Relaxed surfaces of ScBi (Fm-3m)

Miller indices refer to the conventional cell with roughly a = 6.0 Å. A slab's termination, or an adsorbate's site, needn't be the most stable one. Unless it was free, the lattice is the bulk crystal's, which may come from another functional.

A (100) slab (3 Bi and 3 Sc atoms), relaxed in RPBE:
6
Lattice="4.3096 0 0 0 4.3096 0 0 0 20.9946" pbc="T T F"
Bi 2.155 2.155 7.304
Sc 0 0 7.591
Bi 0 0 10.497
Sc 2.155 2.155 10.497
Sc 0 0 13.403
Bi 2.155 2.155 13.691

A (100) slab with S added as an adsorbate (6 Bi, 1 S and 6 Sc atoms), relaxed in RPBE with the first 8 atoms held:
13
Lattice="4.3096 4.3096 0 -4.3096 4.3096 0 0 0 20.9946" pbc="T T F"
Bi -2.155 2.155 6.054
Bi 2.155 2.155 6.054
Sc 0 0 6.341
Sc 0 4.31 6.341
Bi 0 0 9.247
Sc -2.155 2.155 9.247
Sc 2.155 2.155 9.247
Bi 0 4.31 9.247
Sc 0.415 4.527 12.233
Sc 3.895 4.527 12.233
Bi -2.155 6.303 12.325
Bi -2.155 2.903 12.37
S 2.155 5.045 13.954

A (100) slab with S added as an adsorbate (6 Bi, 1 S and 6 Sc atoms), relaxed in RPBE with the first 8 atoms held:
13
Lattice="4.3096 4.3096 0 -4.3096 4.3096 0 0 0 20.9946" pbc="T T F"
Bi -2.155 2.155 6.054
Bi 2.155 2.155 6.054
Sc 0 0 6.341
Sc 0 4.31 6.341
Bi 0 0 9.247
Sc -2.155 2.155 9.247
Sc 2.155 2.155 9.247
Bi 0 4.31 9.247
Sc 0 0.386 12.19
Sc 0 3.919 12.193
Bi -1.684 6.461 12.423
Bi 1.684 6.461 12.423
S 0 2.151 13.899

A (100) slab (6 Bi and 6 Sc atoms), relaxed in RPBE with the first 8 atoms held:
12
Lattice="4.3096 4.3096 0 -4.3096 4.3096 0 0 0 20.9946" pbc="T T F"
Bi -2.155 2.155 6.054
Bi 2.155 2.155 6.054
Sc 0 0 6.341
Sc 0 4.31 6.341
Bi 0 0 9.247
Sc -2.155 2.155 9.247
Sc 2.155 2.155 9.247
Bi 0 4.31 9.247
Sc 0.001 4.303 12.154
Sc -0.001 8.612 12.154
Bi -2.155 6.457 12.438
Bi 2.155 6.459 12.438
